Relaxed structures: P63/mmc WS2(0001) on P63/mmc BN(0001)

4 cells of WS2(0001) on 7 of BN(0001), with [2-1-10] along [5-4-10]; the film is strained by +4.5% and +4.5% in the plane and −1.6% along its normal. The learned potential PET-MAD placed the film on the substrate, for up to three pairs of terminations. DFT then relaxed up to 6 Å on each side of the interface, with the rest of the substrate held and the rest of the film rigid, and the same atoms of each slab alone.

The interface (42 B, 42 N, 32 S and 16 W atoms), relaxed in r2SCAN+rVV10:
132
Lattice="-1.2511 6.5011 0 -5.0046 -4.3341 0 0 0 56" pbc="T T F"
B -4.988 -2.889 7.382
N -4.988 -1.444 7.382
N -2.486 -1.444 7.382
B -3.737 -0.722 7.382
B -1.234 -0.722 7.382
N -3.737 0.723 7.382
N -1.235 0.723 7.382
B -4.988 1.445 7.382
B -2.486 1.445 7.382
N -4.988 2.89 7.382
N -2.486 2.89 7.382
B -3.737 3.612 7.382
B -1.234 3.612 7.382
N -1.235 5.057 7.382
N -5.014 -2.898 10.705
B -5.014 -1.454 10.705
B -2.512 -1.454 10.705
N -3.763 -0.732 10.705
N -1.261 -0.731 10.705
B -3.763 0.713 10.705
B -1.261 0.713 10.705
N -5.014 1.436 10.705
N -2.512 1.436 10.705
B -5.014 2.88 10.705
B -2.512 2.88 10.705
N -3.763 3.603 10.705
N -1.261 3.603 10.705
B -1.261 5.047 10.705
B -5.005 -2.889 14.073
N -5.005 -1.445 14.073
N -2.502 -1.445 14.073
B -3.753 -0.722 14.073
B -1.251 -0.722 14.073
N -3.753 0.722 14.073
N -1.251 0.722 14.073
B -5.005 1.445 14.073
B -2.502 1.445 14.073
N -5.005 2.889 14.073
N -2.502 2.889 14.073
B -3.753 3.612 14.073
B -1.251 3.612 14.073
N -1.251 5.056 14.073
N -5.005 -2.889 17.309
B -5.005 -1.445 17.309
B -2.502 -1.445 17.309
N -3.753 -0.722 17.309
N -1.251 -0.722 17.309
B -3.753 0.722 17.309
B -1.251 0.722 17.309
N -5.005 1.445 17.309
N -2.502 1.445 17.309
B -5.005 2.889 17.309
B -2.502 2.889 17.309
N -3.753 3.612 17.309
N -1.251 3.612 17.309
B -1.251 5.056 17.309
B -5 -2.892 20.626
N -5 -1.448 20.625
N -2.498 -1.448 20.625
B -3.749 -0.725 20.625
B -1.246 -0.725 20.626
N -3.749 0.719 20.625
N -1.246 0.72 20.625
B -5 1.442 20.625
B -2.498 1.442 20.625
N -5 2.886 20.625
N -2.498 2.886 20.625
B -3.749 3.609 20.625
B -1.246 3.609 20.625
N -1.246 5.054 20.625
N -5.009 -2.897 23.902
B -5.009 -1.452 23.917
B -2.507 -1.452 23.912
N -3.759 -0.73 23.919
N -1.256 -0.729 23.929
B -3.758 0.716 23.922
B -1.255 0.716 23.922
N -5.008 1.438 23.912
N -2.507 1.439 23.929
B -5.009 2.883 23.898
B -2.507 2.884 23.916
N -3.758 3.606 23.889
N -1.256 3.605 23.93
B -1.255 5.05 23.925
S -5.299 -2.195 27.259
S -2.795 -0.029 27.259
S -5.927 1.052 27.258
S -3.419 3.216 27.259
W -4.673 -0.391 28.775
W -2.169 1.775 28.777
W -5.299 2.858 28.774
W -2.797 5.024 28.776
S -5.297 -2.197 30.294
S -2.796 -0.032 30.293
S -5.925 1.053 30.293
S -3.423 3.218 30.294
S -4.674 -0.394 33.388
S -2.172 1.773 33.388
S -5.3 2.857 33.388
S -2.797 5.024 33.388
W -5.298 -2.201 34.911
W -2.795 -0.034 34.911
W -5.923 1.05 34.911
W -3.421 3.217 34.911
S -4.674 -0.395 36.434
S -2.172 1.772 36.434
S -5.3 2.855 36.434
S -2.798 5.022 36.434
S -5.298 -2.202 39.502
S -2.796 -0.035 39.502
S -5.924 1.048 39.502
S -3.421 3.216 39.502
W -4.674 -0.396 41.025
W -2.171 1.771 41.025
W -5.299 2.855 41.025
W -2.797 5.022 41.025
S -5.299 -2.203 42.546
S -2.796 -0.036 42.546
S -5.924 1.048 42.546
S -3.422 3.215 42.546
S -4.676 -0.384 45.62
S -2.174 1.783 45.62
S -5.302 2.866 45.62
S -2.799 5.033 45.62
W -5.3 -2.192 47.142
W -2.798 -0.025 47.142
W -5.926 1.058 47.142
W -3.423 3.225 47.142
S -4.675 -0.387 48.667
S -2.173 1.78 48.667
S -5.301 2.864 48.667
S -2.798 5.031 48.667

The strained slab of P63/mmc WS2(0001) alone (32 S and 16 W atoms), relaxed in r2SCAN+rVV10:
48
Lattice="-1.2511 6.5011 0 -5.0046 -4.3341 0 0 0 34.56" pbc="T T F"
S -5.296 -2.205 6.577
S -2.794 -0.038 6.577
S -5.922 1.045 6.576
S -3.419 3.213 6.577
W -4.67 -0.399 8.094
W -2.168 1.768 8.094
W -5.296 2.851 8.094
W -2.793 5.018 8.094
S -5.296 -2.205 9.612
S -2.794 -0.038 9.612
S -5.922 1.046 9.612
S -3.419 3.212 9.612
S -4.679 -0.404 12.698
S -2.176 1.763 12.698
S -5.304 2.846 12.698
S -2.802 5.013 12.698
W -5.302 -2.211 14.221
W -2.8 -0.044 14.221
W -5.928 1.039 14.221
W -3.426 3.207 14.221
S -4.679 -0.406 15.744
S -2.177 1.761 15.744
S -5.305 2.845 15.744
S -2.803 5.012 15.744
S -5.303 -2.212 18.812
S -2.801 -0.045 18.812
S -5.928 1.038 18.812
S -3.426 3.205 18.812
W -4.678 -0.406 20.334
W -2.176 1.761 20.334
W -5.304 2.844 20.334
W -2.802 5.011 20.334
S -5.303 -2.213 21.856
S -2.801 -0.046 21.856
S -5.929 1.037 21.856
S -3.427 3.204 21.856
S -4.681 -0.395 24.93
S -2.178 1.772 24.93
S -5.306 2.856 24.93
S -2.804 5.023 24.93
W -5.305 -2.203 26.452
W -2.803 -0.036 26.452
W -5.931 1.048 26.452
W -3.428 3.215 26.452
S -4.68 -0.397 27.977
S -2.178 1.77 27.977
S -5.306 2.853 27.977
S -2.803 5.02 27.977
